Relaxed crystal structures

YCu (Pnma), relaxed in r2SCAN:
{"group": "Pnma", "cell": {"a": 7.199, "b": 4.476, "c": 5.339}, "sites": [["Y", "4c", 0.1814, 0.25, 0.1331], ["Cu", "4c", 0.0309, 0.25, 0.6224]]}

YSb (Fm-3m), relaxed in r2SCAN:
{"group": "Fm-3m", "cell": {"a": 6.21}, "sites": [["Y", "4a", 0, 0, 0], ["Sb", "4b", 0.5, 0.5, 0.5]]}

YBi (Fm-3m), relaxed in r2SCAN:
{"group": "Fm-3m", "cell": {"a": 6.323}, "sites": [["Y", "4a", 0, 0, 0], ["Bi", "4b", 0.5, 0.5, 0.5]]}

YAu (Cmcm), relaxed in r2SCAN:
{"group": "Cmcm", "cell": {"a": 3.744, "b": 10.959, "c": 4.638}, "sites": [["Y", "4c", 0, 0.1382, 0.25], ["Au", "4c", 0, 0.4124, 0.25]]}
